Relaxed structures from a DFT study of these cases:
- the reaction [C4H9O3P]H* + Ru(EtCp)2 → [C4H9O3P]Ru(EtCp)* + EtCpH (Ru(EtCp)2 = bis(ethylcyclopentadienyl)ruthenium) at a full inhibitor layer of butylphosphonic acid (bound by BuPO3H2 + OH* → PC4H10O3* + H2O; 3.4 per nm²), less one molecule per cell, on amorphous SiO2 with 4.1 OH per nm²
- bis(ethylcyclopentadienyl)ruthenium adsorbed on a full inhibitor layer of butylphosphonic acid (bound by BuPO3H2 + OH* → PC4H10O3* + H2O; 3.4 per nm²), less one molecule per cell, on amorphous SiO2 with 4.1 OH per nm²
- the reaction O-H* + Ru(EtCp)2 → O-Ru(EtCp)* + EtCpH (Ru(EtCp)2 = bis(ethylcyclopentadienyl)ruthenium) at a full inhibitor layer of butylphosphonic acid (bound by BuPO3H2 + OH* → PC4H10O3* + H2O; 3.4 per nm²), less one molecule per cell, on amorphous SiO2 with 4.1 OH per nm²
- the reaction [C4H9O3P]H* + Ru(EtCp)2 → [C4H9O3P]Ru(EtCp)* + EtCpH (Ru(EtCp)2 = bis(ethylcyclopentadienyl)ruthenium) at a full inhibitor layer of butylphosphonic acid (bound by BuPO3H2 + OH* → PC4H10O3* + H2O; 3.4 per nm²) on amorphous SiO2 with 4.1 OH per nm²
- bis(ethylcyclopentadienyl)ruthenium adsorbed on a full inhibitor layer of butylphosphonic acid (bound by BuPO3H2 + OH* → PC4H10O3* + H2O; 3.4 per nm²) on amorphous SiO2 with 4.1 OH per nm²
- the reaction O-H* + Ru(EtCp)2 → O-Ru(EtCp)* + EtCpH (Ru(EtCp)2 = bis(ethylcyclopentadienyl)ruthenium) at a full inhibitor layer of butylphosphonic acid (bound by BuPO3H2 + OH* → PC4H10O3* + H2O; 3.4 per nm²) on amorphous SiO2 with 4.1 OH per nm²

They can include metastable forms and reference structures, such as a clean host or a free molecule. Learned potentials proposed many of the starting structures, and made any amorphous part.

A slab (C23H56O68P4RuSi29), relaxed in r2SCAN+rVV10 with the first 34 atoms held:
181
Lattice="12.0481 0 0 -0.1842 12.0409 0 0 0 30" pbc="T T F"
H 6.495 8.504 6
H 1.397 2.37 6.221
H 5.891 4.253 6.189
H 11.44 11.547 6.236
O 0.269 11.591 6.618
O 0.771 2.226 6.933
O 8.161 3.645 7.092
H 10.633 4.226 7.212
Si 6.606 3.958 7.436
Si 6.571 8.685 7.449
Si 0.771 0.764 7.654
O 7.192 10.182 7.744
H 2.94 4.14 7.884
Si 9.444 3.98 8.027
O 5.941 2.668 8.148
O 7.549 7.546 8.092
O 5.076 8.57 8.086
O 2.237 0.405 8.21
O 6.488 5.182 8.481
O 9.145 0.083 8.704
O 11.695 0.874 8.784
O 9.067 5.368 8.81
O 3.884 10.753 8.875
O 9.703 2.679 8.951
Si 7.654 6.183 8.968
Si 7.948 10.878 9.001
Si 3.326 0.06 9.346
Si 10.2 1.178 9.301
Si 4.285 9.267 9.312
O 8.806 9.659 9.647
O 2.968 8.441 9.835
O 6.863 11.426 10.101
O 5.329 9.28 10.562
O 2.308 11.819 10.685
Si 3.004 4.311 9.334
O 3 5.904 9.499
O 4.468 1.169 9.664
Si 5.354 2.525 9.655
O 4.37 3.752 9.983
O 1.795 3.63 10.171
O 7.322 6.46 10.523
Si 2.855 7.04 10.605
O 6.548 2.688 10.745
O 10.332 1.075 10.902
Si 9.213 9.477 11.205
O 1.415 6.84 11.336
O 10.728 9.96 11.406
O 11.731 3.266 11.541
O 4.131 7.057 11.62
O 9.074 3.174 11.734
Si 1.292 3.328 11.682
Si 7.107 11.479 11.723
O 9.016 7.971 11.752
Si 10.467 2.343 11.913
Si 7.613 2.488 11.94
Si 4.985 8.427 11.941
O 7.87 0.903 12.038
Si 7.675 7.083 11.964
Si 2.002 0.313 12.124
O 8.248 10.413 12.08
O 1.977 1.947 12.214
O 0.301 11.862 12.276
O 6.426 7.973 12.516
O 1.625 4.6 12.676
Si 11.459 10.598 12.689
Si 1.115 6.143 12.768
O 5.913 11.208 12.775
O 3.979 9.259 12.899
O 7.983 5.912 13.033
O 0.373 9.394 13.195
O 11.617 6.231 13.307
O 2.698 11.616 13.263
O 10.783 1.777 13.389
O 7.136 2.932 13.426
O 1.881 7.143 13.831
O 10.385 11.177 13.771
Si 3.367 10.315 13.971
Si 1.128 8.529 14.327
Si 10.236 0.616 14.363
Si 5.961 11.376 14.444
Si 8.466 5.625 14.538
H 4.101 6.401 14.515
O 6.085 0.95 14.69
O 8.717 1.023 14.652
Si 7.366 1.916 14.675
O 9.22 4.21 14.667
Si 11.176 6.642 14.829
O 4.985 6.602 14.858
O 2.275 9.505 14.906
O 9.571 6.771 14.981
O 4.519 10.806 14.956
O 7.168 10.703 15.184
O 5.13 4.095 15.337
O -0.085 8.002 15.294
H 9.59 3.979 15.548
O 7.171 5.734 15.553
P 5.626 5.436 15.728
O 11.029 0.636 15.78
O 11.763 5.479 15.81
O 7.432 2.689 16.133
O 1.063 1.926 16.428
H 5.821 8.243 16.425
H 5.077 2.987 16.566
H 0.942 10.972 16.588
H 8.504 8.104 16.768
P 0.013 0.973 16.9
H 1.054 3.18 17.035
O 10.436 3.8 17.117
P 11.592 4.761 17.197
H 3.142 5.456 17.171
H 3.659 7.142 17.175
Ru 7.122 10.508 17.233
C 6.377 8.61 17.275
P 6.801 2.029 17.42
O 5.283 2.415 17.37
C 7.794 8.555 17.448
O 7.043 0.569 17.527
O 0.907 4.12 17.518
C 5.268 5.738 17.461
H 3.245 11.124 17.544
C 0.458 11.442 17.451
H 3.04 0.782 17.635
C 3.812 6.172 17.661
H 11.628 10.84 17.696
H 10.808 2.407 17.827
H 5.96 6.464 17.886
H 5.438 4.778 17.953
O 11.206 1.522 18.097
H 10.352 6.473 18.238
C 2.859 11.899 18.217
H 10.2 9.439 18.304
H 0.039 6.781 18.363
C 5.828 9.374 18.375
C 11.32 6.004 18.452
H 4.784 9.616 18.51
H 7.461 3.969 18.613
C 8.125 9.316 18.64
C 1.436 11.534 18.631
H 8.637 2.67 18.718
C 7.568 2.892 18.781
H 4.998 0.153 19.103
C 3.426 6.279 19.136
C 9.51 9.544 19.149
H 1.448 10.563 19.139
H 2.398 6.654 19.191
C 6.905 9.771 19.235
H 9.427 11.709 19.164
C 3.963 0.014 19.42
H 1.246 0.214 19.366
H 2.944 4.18 19.383
H 4.056 7.035 19.62
C 11.326 5.368 19.846
H 9.768 8.739 19.848
C 9.705 10.892 19.832
H 10.653 4.503 19.853
C 3.517 4.959 19.892
H 3.67 0.878 20.024
H 4.55 4.614 19.975
C 7.008 2.482 20.141
H 0.28 4.979 20.053
H 6.811 10.373 20.127
H 10.746 11.037 20.13
H 3.742 11.173 20.068
H 5.927 2.655 20.167
H 7.151 1.405 20.279
H 9.091 10.967 20.733
H 9.885 6.675 20.754
H 3.129 5.061 20.908
C 10.907 6.332 20.948
H 11.544 7.223 20.915
H 7.554 4.317 21.118
H 8.757 3.048 21.246
C 7.679 3.24 21.28
C 10.98 5.691 22.327
H 10.33 4.816 22.385
C 7.124 2.855 22.644
H -0.051 5.362 22.551
H 6.052 3.059 22.7
H 7.268 1.789 22.837
H 10.674 6.387 23.109
H 7.612 3.409 23.447

A slab (C16H48O68P4Si29), relaxed in r2SCAN+rVV10 with the first 34 atoms held:
165
Lattice="12.0481 0 0 -0.1842 12.0409 0 0 0 30" pbc="T T F"
H 6.495 8.504 6
H 1.397 2.37 6.221
H 5.891 4.253 6.189
H 11.44 11.547 6.236
O 0.269 11.591 6.618
O 0.771 2.226 6.933
O 8.161 3.645 7.092
H 10.633 4.226 7.212
Si 6.606 3.958 7.436
Si 6.571 8.685 7.449
Si 0.771 0.764 7.654
O 7.192 10.182 7.744
H 2.94 4.14 7.884
Si 9.444 3.98 8.027
O 5.941 2.668 8.148
O 7.549 7.546 8.092
O 5.076 8.57 8.086
O 2.237 0.405 8.21
O 6.488 5.182 8.481
O 9.145 0.083 8.704
O 11.695 0.874 8.784
O 9.067 5.368 8.81
O 3.884 10.753 8.875
O 9.703 2.679 8.951
Si 7.654 6.183 8.968
Si 7.948 10.878 9.001
Si 3.326 0.06 9.346
Si 10.2 1.178 9.301
Si 4.285 9.267 9.312
O 8.806 9.659 9.647
O 2.968 8.441 9.835
O 6.863 11.426 10.101
O 5.329 9.28 10.562
O 2.308 11.819 10.685
Si 2.993 4.296 9.331
O 2.986 5.892 9.465
O 4.47 1.167 9.663
Si 5.353 2.526 9.661
O 4.362 3.749 9.983
O 1.786 3.597 10.162
O 7.328 6.464 10.52
Si 2.865 7.024 10.578
O 6.525 2.678 10.782
O 10.342 1.104 10.905
Si 9.196 9.493 11.22
O 1.433 6.815 11.314
O 10.68 10.036 11.483
O 11.734 3.268 11.593
O 4.159 7.019 11.568
Si 1.303 3.309 11.685
O 9.024 7.983 11.748
Si 7.092 11.498 11.707
O 9.038 3.179 11.793
Si 10.446 2.359 11.936
Si 4.995 8.385 11.92
O 7.911 0.893 12.002
Si 7.585 2.468 11.988
Si 7.691 7.077 11.963
Si 2.022 0.292 12.137
O 8.19 10.393 12.108
O 1.987 1.926 12.225
O 0.329 11.839 12.358
O 6.441 7.971 12.506
O 1.707 4.576 12.654
O 5.859 11.302 12.734
Si 1.178 6.116 12.755
Si 11.453 10.602 12.779
O 3.989 9.219 12.872
O 8.017 5.916 13.021
O 0.319 9.352 13.247
O 2.771 11.589 13.235
O 11.698 6.163 13.31
O 10.73 1.779 13.412
O 7.037 2.8 13.483
O 1.942 7.141 13.788
O 10.421 11.199 13.912
Si 3.375 10.259 13.951
Si 1.149 8.483 14.334
Si 10.204 0.663 14.433
Si 5.928 11.303 14.393
Si 8.526 5.665 14.532
O 8.624 0.875 14.62
H 7.982 10.409 14.604
O 9.154 4.192 14.669
H 4.11 6.09 14.67
O 5.035 6.366 14.654
Si 7.333 1.852 14.781
O 6.119 0.797 14.88
Si 11.282 6.536 14.853
O 9.69 6.754 14.923
O 2.276 9.492 14.887
O 7.089 10.333 14.95
H 3.294 1.987 15.022
O 4.548 10.686 14.951
H 1.623 0.168 15.224
O 0.012 7.899 15.337
H 9.439 4.079 15.62
O 7.29 5.935 15.556
O 11.871 5.349 15.802
O 10.867 0.942 15.878
H 0.972 1.641 15.909
C 3.092 1.556 16.007
P 5.807 6.099 16.025
C 1.735 0.88 16.051
H 3.904 0.87 16.244
O 7.42 2.701 16.166
H 6.148 8.426 16.247
H 3.125 2.366 16.738
H -0.06 10.626 16.676
O 5.256 4.954 16.78
H 3.689 8.014 16.78
C 5.815 7.637 16.929
O 9.898 4.531 17.145
P 11.363 4.766 17.202
C 1.522 0.13 17.364
P 10.835 0.413 17.377
H 5.302 3.406 17.396
O 0.193 3.51 17.401
C 0.023 11.377 17.47
H 2.164 11.466 17.493
O 9.379 11.587 17.546
P 7.026 2.181 17.633
C 4.462 7.966 17.557
H 4.635 10.111 17.616
H 8.664 0.038 17.67
H 6.583 7.541 17.704
O 7.321 0.733 17.798
O 5.498 2.496 17.753
H 11.71 2.702 17.793
H 1.871 5.87 17.766
H 11.468 6.951 18.06
H 1.582 0.833 18.201
H 4.176 7.154 18.232
O 10.939 1.585 18.293
C 4.482 9.287 18.32
C 11.848 5.989 18.419
H -0.031 10.846 18.425
H 7.73 4.263 18.487
H 2.324 9.425 18.476
H 8.947 3.016 18.693
C 1.312 6.041 18.693
C 7.88 3.223 18.79
H 1.573 7.051 19.021
H 5.344 9.301 18.996
H 3.808 4.833 19.062
C 3.205 9.5 19.12
H 11.295 5.76 19.336
H 1.454 4.034 19.452
H 3.188 10.481 19.598
C 1.762 5.039 19.752
H 3.105 8.743 19.902
C 3.266 5.064 19.983
C 7.4 2.981 20.222
H 6.328 3.191 20.299
H 3.598 6.048 20.327
H 7.532 1.926 20.482
H 3.562 4.333 20.737
H 1.237 5.26 20.689
H 8.043 4.902 20.939
H 9.233 3.627 21.135
C 8.163 3.848 21.217
C 7.696 3.636 22.65
H 6.634 3.872 22.754
H 7.834 2.596 22.955
H 8.247 4.265 23.351

A slab (C30H66O68P4RuSi29), relaxed in r2SCAN+rVV10 with the first 34 atoms held:
198
Lattice="12.0481 0 0 -0.1842 12.0409 0 0 0 30" pbc="T T F"
H 6.495 8.504 6
H 1.397 2.37 6.221
H 5.891 4.253 6.189
H 11.44 11.547 6.236
O 0.269 11.591 6.618
O 0.771 2.226 6.933
O 8.161 3.645 7.092
H 10.633 4.226 7.212
Si 6.606 3.958 7.436
Si 6.571 8.685 7.449
Si 0.771 0.764 7.654
O 7.192 10.182 7.744
H 2.94 4.14 7.884
Si 9.444 3.98 8.027
O 5.941 2.668 8.148
O 7.549 7.546 8.092
O 5.076 8.57 8.086
O 2.237 0.405 8.21
O 6.488 5.182 8.481
O 9.145 0.083 8.704
O 11.695 0.874 8.784
O 9.067 5.368 8.81
O 3.884 10.753 8.875
O 9.703 2.679 8.951
Si 7.654 6.183 8.968
Si 7.948 10.878 9.001
Si 3.326 0.06 9.346
Si 10.2 1.178 9.301
Si 4.285 9.267 9.312
O 8.806 9.659 9.647
O 2.968 8.441 9.835
O 6.863 11.426 10.101
O 5.329 9.28 10.562
O 2.308 11.819 10.685
Si 3.002 4.296 9.328
O 2.998 5.89 9.486
O 4.47 1.161 9.656
Si 5.356 2.514 9.665
O 4.367 3.74 9.989
O 1.774 3.593 10.118
O 7.317 6.462 10.514
Si 2.85 7.03 10.587
O 6.513 2.608 10.808
O 10.33 1.104 10.904
Si 9.181 9.495 11.226
O 1.399 6.832 11.294
O 11.699 3.288 11.529
O 10.64 10.068 11.541
Si 1.266 3.315 11.632
O 4.135 7.033 11.594
O 9.029 7.976 11.735
Si 7.077 11.507 11.708
O 9.002 3.181 11.775
Si 10.42 2.379 11.917
Si 7.695 7.075 11.947
Si 4.992 8.392 11.923
Si 7.574 2.438 12.025
Si 1.996 0.285 12.129
O 7.948 0.865 12.081
O 8.124 10.348 12.111
O 1.941 1.921 12.159
O 0.313 11.828 12.399
O 6.443 7.96 12.497
O 1.672 4.587 12.592
Si 1.142 6.125 12.735
O 5.817 11.367 12.713
O 4.005 9.252 12.865
Si 11.377 10.648 12.859
O 8.041 5.91 12.994
O 2.753 11.598 13.239
O 11.671 6.114 13.332
O 10.71 1.855 13.401
O 0.185 9.382 13.396
O 7.027 2.786 13.51
O 1.892 7.175 13.751
O 10.32 11.311 13.919
Si 3.372 10.266 13.954
H 7.91 10.322 14.226
H 2.361 2.381 14.352
Si 1.096 8.484 14.389
Si 5.929 11.353 14.368
Si 10.28 0.788 14.526
Si 8.479 5.644 14.52
O 9.062 4.161 14.683
H 4.186 6.764 14.841
O 7.168 10.425 14.834
O 6.195 0.806 14.945
O 8.753 1.142 14.929
Si 7.339 1.95 14.895
Si 11.262 6.457 14.882
O 5.051 7.194 14.9
O 2.282 9.468 14.874
O 4.551 10.736 14.942
H 2.397 4.856 14.974
O 9.663 6.69 14.981
H 1.754 0.04 15.187
H 3.891 3.994 15.345
C 2.131 2.737 15.357
H 1.047 2.871 15.395
O 7.159 5.902 15.444
O 0.029 7.777 15.397
H 9.397 3.991 15.611
C 2.83 4.067 15.588
O 11.249 1.031 15.795
O 11.767 5.202 15.81
P 5.936 6.638 16.098
C 1.805 0.356 16.231
H 3.633 1.467 16.214
O 7.132 2.902 16.193
H 7.081 8.701 16.151
C 2.568 1.672 16.354
H 2.746 4.378 16.632
H 2.149 11.594 16.758
P 0.124 0.234 16.861
C 6.652 8.04 16.909
O 5.143 5.762 16.988
O 11.575 10.861 16.969
O 9.94 4.037 17.105
P 11.296 4.634 17.225
H 4.847 9.191 17.188
H 4.961 4.197 17.277
H 2.477 2.061 17.373
O 5.025 3.237 17.545
H 7.484 7.645 17.504
H 1.322 6.512 17.556
P 6.524 2.796 17.681
O 0.351 3.654 17.694
H 0.142 2.649 17.8
H 7.487 4.955 17.823
C 5.67 8.799 17.797
H 6.811 10.613 17.768
H 10.689 6.798 17.855
H 9.728 11.774 17.993
O 0.034 1.139 18.109
O 6.665 1.459 18.271
C 11.375 6.066 18.294
H 9.513 2.321 18.373
C 7.34 4.151 18.546
C 0.736 6.659 18.469
H 5.228 8.112 18.527
C 6.368 9.945 18.513
H 0.649 7.742 18.596
H 9.403 9.271 18.604
H 8.338 3.822 18.823
H 11.113 9.508 18.845
H 4.645 11.196 18.8
H 8.138 11.903 18.753
C 9.388 0.095 18.874
H 3.486 6.326 18.864
H 2.777 0.388 19.038
C 9.524 1.565 19.143
H 7.198 9.539 19.104
H 0.887 10.601 19.202
H 10.942 5.782 19.26
H 2.53 9.957 19.29
C 10.194 9.23 19.357
C 5.428 10.735 19.403
H 1.88 2.759 19.533
H 1.495 4.971 19.547
H 5.601 5.031 19.472
C 1.485 6.058 19.651
H 7.585 6.577 19.654
H 10.271 8.2 19.712
C 6.591 4.677 19.768
C 2.914 6.568 19.763
C 1.796 10.578 19.806
H 2.937 7.654 19.892
H 5.946 11.548 19.913
C 2.344 11.985 20.005
H 4.957 10.086 20.149
C 9.77 11.61 20.175
Ru 11.527 1.171 20.261
C 1.432 2.274 20.387
C 7.361 5.823 20.419
C 9.445 1.807 20.514
H 6.435 3.871 20.495
C 9.887 10.155 20.524
H 3.426 6.118 20.616
H 0.932 6.283 20.572
H 3.286 11.949 20.563
C 1.61 0.877 20.72
H 8.333 5.455 20.77
H 1.564 10.095 20.759
H 9.271 2.757 21
H 8.934 9.845 20.979
C 9.707 0.553 21.17
H 5.67 6.917 21.209
C 0.54 2.858 21.299
H 0.203 3.883 21.298
H 10.643 10.033 21.308
C 6.605 6.479 21.566
C 0.817 0.614 21.867
H 7.19 7.276 22.029
H 9.684 0.381 22.238
C 0.124 1.826 22.206
H 6.355 5.751 22.342
H 0.553 11.711 22.386
H 11.494 1.956 23.036

A slab (C23H56O68P4RuSi29), relaxed in r2SCAN+rVV10 with the first 34 atoms held:
181
Lattice="12.0481 0 0 -0.1842 12.0409 0 0 0 30" pbc="T T F"
H 6.495 8.504 6
H 1.397 2.37 6.221
H 5.891 4.253 6.189
H 11.44 11.547 6.236
O 0.269 11.591 6.618
O 0.771 2.226 6.933
O 8.161 3.645 7.092
H 10.633 4.226 7.212
Si 6.606 3.958 7.436
Si 6.571 8.685 7.449
Si 0.771 0.764 7.654
O 7.192 10.182 7.744
H 2.94 4.14 7.884
Si 9.444 3.98 8.027
O 5.941 2.668 8.148
O 7.549 7.546 8.092
O 5.076 8.57 8.086
O 2.237 0.405 8.21
O 6.488 5.182 8.481
O 9.145 0.083 8.704
O 11.695 0.874 8.784
O 9.067 5.368 8.81
O 3.884 10.753 8.875
O 9.703 2.679 8.951
Si 7.654 6.183 8.968
Si 7.948 10.878 9.001
Si 3.326 0.06 9.346
Si 10.2 1.178 9.301
Si 4.285 9.267 9.312
O 8.806 9.659 9.647
O 2.968 8.441 9.835
O 6.863 11.426 10.101
O 5.329 9.28 10.562
O 2.308 11.819 10.685
Si 3.006 4.3 9.33
O 3.002 5.894 9.469
O 4.471 1.164 9.661
Si 5.361 2.519 9.667
O 4.372 3.745 9.987
O 1.788 3.607 10.151
O 7.314 6.468 10.514
Si 2.855 7.026 10.581
O 6.531 2.638 10.797
O 10.323 1.091 10.907
Si 9.184 9.485 11.219
O 1.411 6.813 11.294
O 10.658 10.055 11.468
O 11.733 3.247 11.572
O 4.142 7.029 11.58
Si 1.3 3.322 11.672
Si 7.075 11.492 11.707
O 9.038 3.165 11.79
O 9.007 7.976 11.753
Si 10.446 2.348 11.937
Si 4.98 8.395 11.924
Si 7.587 2.458 12.018
Si 7.674 7.063 11.962
Si 2.013 0.312 12.125
O 7.898 0.871 12.087
O 8.162 10.37 12.111
O 2.005 1.948 12.213
O 0.296 11.916 12.327
O 6.418 7.948 12.523
O 1.677 4.595 12.639
Si 1.15 6.135 12.748
Si 11.429 10.667 12.746
O 5.821 11.258 12.692
O 3.975 9.235 12.872
O 8.004 5.878 12.999
O 0.356 9.454 13.182
O 2.736 11.607 13.244
O 11.665 6.146 13.31
O 10.721 1.809 13.431
O 7.082 2.849 13.508
O 1.881 7.195 13.758
O 10.369 11.245 13.861
Si 3.367 10.279 13.953
H 7.846 10.207 14.211
Si 1.123 8.553 14.287
Si 5.923 11.307 14.353
Si 10.223 0.694 14.478
Si 8.448 5.772 14.55
H 2.495 3.034 14.556
O 6.139 0.807 14.771
O 8.698 1.049 14.834
Si 7.308 1.908 14.834
Si 11.206 6.641 14.801
O 9.615 6.89 14.825
H 1.483 0.855 14.937
O 9.055 4.319 14.893
O 2.265 9.517 14.887
O 7.165 10.408 14.863
O 4.542 10.726 14.943
O -0.082 8.022 15.23
O 7.135 6.152 15.427
H 2.912 5.313 15.501
C 2.345 3.221 15.623
H 1.281 3.459 15.745
H 9.318 4.298 15.843
O 11.04 0.805 15.872
H 4.249 4.224 15.888
O 11.703 5.536 15.894
C 1.712 0.803 16.004
C 3.185 4.412 16.055
H 3.697 1.62 16.157
O 7.123 2.762 16.193
O 5.318 7.577 16.192
H 1.976 11.865 16.192
H 8.086 8.569 16.319
C 2.674 1.94 16.38
P 6.59 6.804 16.752
H 4.595 7.591 16.833
P 0.16 0.785 16.918
H 3.051 4.61 17.122
H 1.511 6.958 17.184
C 7.801 8.023 17.222
O 9.8 5.066 17.449
P 11.236 5.448 17.432
H 2.641 2.118 17.46
H 8.669 7.446 17.558
H 10.99 7.779 17.634
O 6.16 0.912 17.727
P 6.679 2.288 17.681
H 8.764 10.519 17.747
O -0.001 2.012 17.829
O 6.253 5.837 17.818
H 0.107 3.497 17.934
H 1.127 8.513 17.894
H 6.483 9.575 17.933
O -0.108 11.631 17.851
H 5.866 4.311 17.976
O 5.61 3.349 18.105
O 0.203 4.493 18.106
C 11.616 7.046 18.149
C 1.056 7.433 18.06
H 8.884 1.799 18.322
H 3.715 6.481 18.33
C 7.346 9.006 18.297
H 8.584 3.534 18.372
H 2.686 10.969 18.412
H 4.455 10.956 18.534
C 8.162 2.562 18.641
H 3.584 8.228 18.669
C 8.468 9.976 18.652
C 3.362 7.225 19.049
H 9.351 9.411 18.972
C 3.53 11.044 19.104
H 3.938 1.145 19.152
H 11.273 7.021 19.188
H 7.024 8.462 19.192
C 1.868 7.059 19.295
H 7.21 11.563 19.387
Ru 0.559 0.844 19.547
H 1.657 6.023 19.573
C 8.058 10.967 19.729
C 3.692 0.335 19.842
H 3.466 10.204 19.8
H 3.953 7.084 19.955
H 8.88 11.648 19.967
C 7.922 2.476 20.148
H 1.548 7.684 20.136
H 7.404 1.544 20.395
H 2.333 2.878 20.411
C 2.398 0.637 20.521
H 7.26 3.292 20.457
H 4.488 0.347 20.598
H 9.913 1.778 20.552
C 1.867 1.962 20.746
H 9.719 3.508 20.714
H 7.772 10.452 20.65
C 9.228 2.551 20.927
H 1.361 10.668 21.063
C 1.275 11.743 21.086
C 0.614 1.847 21.409
C 0.355 0.442 21.602
H -0.04 2.659 21.684
H 11.511 0.023 22.046
C 9.023 2.378 22.425
H 8.569 1.408 22.644
H 8.357 3.149 22.821
H 9.962 2.438 22.978

A slab (C30H66O68P4RuSi29), relaxed in r2SCAN+rVV10 with the first 34 atoms held:
198
Lattice="12.0481 0 0 -0.1842 12.0409 0 0 0 30" pbc="T T F"
H 6.495 8.504 6
H 1.397 2.37 6.221
H 5.891 4.253 6.189
H 11.44 11.547 6.236
O 0.269 11.591 6.618
O 0.771 2.226 6.933
O 8.161 3.645 7.092
H 10.633 4.226 7.212
Si 6.606 3.958 7.436
Si 6.571 8.685 7.449
Si 0.771 0.764 7.654
O 7.192 10.182 7.744
H 2.94 4.14 7.884
Si 9.444 3.98 8.027
O 5.941 2.668 8.148
O 7.549 7.546 8.092
O 5.076 8.57 8.086
O 2.237 0.405 8.21
O 6.488 5.182 8.481
O 9.145 0.083 8.704
O 11.695 0.874 8.784
O 9.067 5.368 8.81
O 3.884 10.753 8.875
O 9.703 2.679 8.951
Si 7.654 6.183 8.968
Si 7.948 10.878 9.001
Si 3.326 0.06 9.346
Si 10.2 1.178 9.301
Si 4.285 9.267 9.312
O 8.806 9.659 9.647
O 2.968 8.441 9.835
O 6.863 11.426 10.101
O 5.329 9.28 10.562
O 2.308 11.819 10.685
Si 3.003 4.301 9.327
O 2.996 5.894 9.485
O 4.468 1.163 9.656
Si 5.354 2.517 9.663
O 4.368 3.745 9.987
O 1.777 3.598 10.119
O 7.326 6.455 10.52
Si 2.846 7.031 10.59
O 6.512 2.614 10.802
O 10.33 1.107 10.902
Si 9.179 9.492 11.226
O 1.398 6.829 11.301
O 11.703 3.295 11.52
O 10.643 10.06 11.531
Si 1.27 3.321 11.634
O 4.132 7.035 11.596
O 9.023 7.977 11.743
Si 7.082 11.513 11.705
O 9.005 3.193 11.757
Si 10.422 2.39 11.902
Si 4.991 8.392 11.923
Si 7.579 2.449 12.013
Si 7.693 7.069 11.96
Si 1.996 0.292 12.127
O 7.949 0.875 12.075
O 8.131 10.358 12.11
O 1.945 1.927 12.159
O 0.308 11.84 12.382
O 6.437 7.958 12.502
O 1.674 4.587 12.601
Si 1.142 6.126 12.746
O 5.819 11.373 12.707
Si 11.389 10.647 12.839
O 4.008 9.259 12.866
O 8.032 5.919 13.025
O 2.743 11.605 13.246
O 10.706 1.86 13.384
O 11.68 6.125 13.354
O 0.218 9.395 13.371
O 7.042 2.803 13.5
O 1.906 7.175 13.754
O 10.334 11.304 13.911
Si 3.374 10.274 13.952
H 7.916 10.337 14.237
H 2.289 2.276 14.398
Si 1.112 8.488 14.375
Si 5.929 11.365 14.361
Si 10.273 0.786 14.493
Si 8.504 5.655 14.547
O 9.09 4.178 14.714
O 7.164 10.434 14.833
O 6.193 0.822 14.927
O 8.748 1.123 14.902
Si 7.348 1.956 14.874
Si 11.277 6.474 14.912
H 4.185 6.609 14.895
O 5.029 7.08 14.943
O 2.291 9.474 14.877
O 4.553 10.749 14.939
H 2.514 4.723 14.957
O 9.677 6.72 14.986
H 1.507 11.964 15.259
C 2.134 2.642 15.414
H 3.964 3.803 15.381
O 0.033 7.822 15.391
H 1.064 2.84 15.516
O 7.205 5.925 15.505
C 2.904 3.939 15.608
H 9.462 4.011 15.648
O 11.246 1.039 15.757
O 11.794 5.259 15.857
H 6.998 8.709 16.131
H 3.617 1.306 16.212
O 7.148 2.902 16.176
P 5.945 6.598 16.151
C 1.743 0.269 16.293
C 2.567 1.556 16.392
H 2.813 4.289 16.638
P 0.053 0.334 16.903
C 6.576 8.073 16.913
H 2.033 11.501 16.858
O 10.006 3.979 17.082
O 5.216 5.699 17.072
H 4.701 9.13 17.101
P 11.34 4.636 17.282
O 11.381 11.047 17.273
H 2.524 1.947 17.413
H 5.016 4.097 17.365
H 7.41 7.746 17.547
O 5.111 3.143 17.636
H 6.501 10.778 17.584
P 6.623 2.726 17.679
H 1.149 6.724 17.686
C 5.545 8.843 17.737
O 0.406 3.761 17.788
H 10.532 6.799 17.843
H 0.18 2.391 17.879
H 7.615 4.87 17.87
O 0.02 1.356 18.069
O 6.822 1.37 18.214
C 11.226 6.105 18.33
C 6.159 10.09 18.363
H 5.145 8.189 18.521
C 7.462 4.048 18.571
C 0.539 6.77 18.594
H 9.664 11.179 18.618
H 9.593 1.785 18.677
H 4.34 11.193 18.723
H 8.464 3.698 18.82
H 0.387 7.836 18.795
H 3.297 6.402 18.922
H 7.059 9.791 18.915
H 0.584 10.323 19.237
H 1.999 0.434 19.312
H 10.749 5.802 19.27
H 9.633 8.904 19.321
H 2.315 10.008 19.262
C 5.2 10.821 19.288
C 9.325 1.119 19.483
H 5.735 4.934 19.501
C 9.29 11.74 19.466
H 1.318 5.046 19.598
C 1.311 6.129 19.744
H 5.678 11.691 19.737
C 6.712 4.549 19.802
H 7.749 6.424 19.763
C 2.746 6.633 19.838
C 1.487 10.407 19.848
H 11.207 11.773 19.866
H 2.78 7.717 19.98
H 4.826 10.157 20.076
C 1.756 11.861 20.212
H 0.758 2.514 20.337
C 9.781 8.871 20.403
H 6.519 3.726 20.502
C 7.488 5.659 20.505
H 10.808 9.182 20.601
H 3.278 6.168 20.671
H 0.778 6.324 20.685
H 9.667 7.834 20.721
H 1.379 9.777 20.735
C 8.867 11.208 20.736
H 2.733 11.946 20.704
C 8.8 1.478 20.751
H 8.444 5.266 20.876
H 7.767 9.422 20.933
C 0.952 0.44 21.145
Ru 10.748 0.544 21.062
C 0.522 1.805 21.116
H 8.577 2.482 21.076
C 8.79 9.768 21.131
H 5.792 6.765 21.265
C 8.633 0.283 21.521
C 6.707 6.302 21.642
H 7.29 7.074 22.149
H 8.93 9.693 22.214
C 11.773 2.043 22.272
C 0.194 11.869 22.313
H 6.415 5.56 22.39
H 8.263 0.225 22.534
H 11.303 2.98 22.529
H 0.331 10.844 22.621
C 11.684 0.82 23.013
H 11.138 0.668 23.931
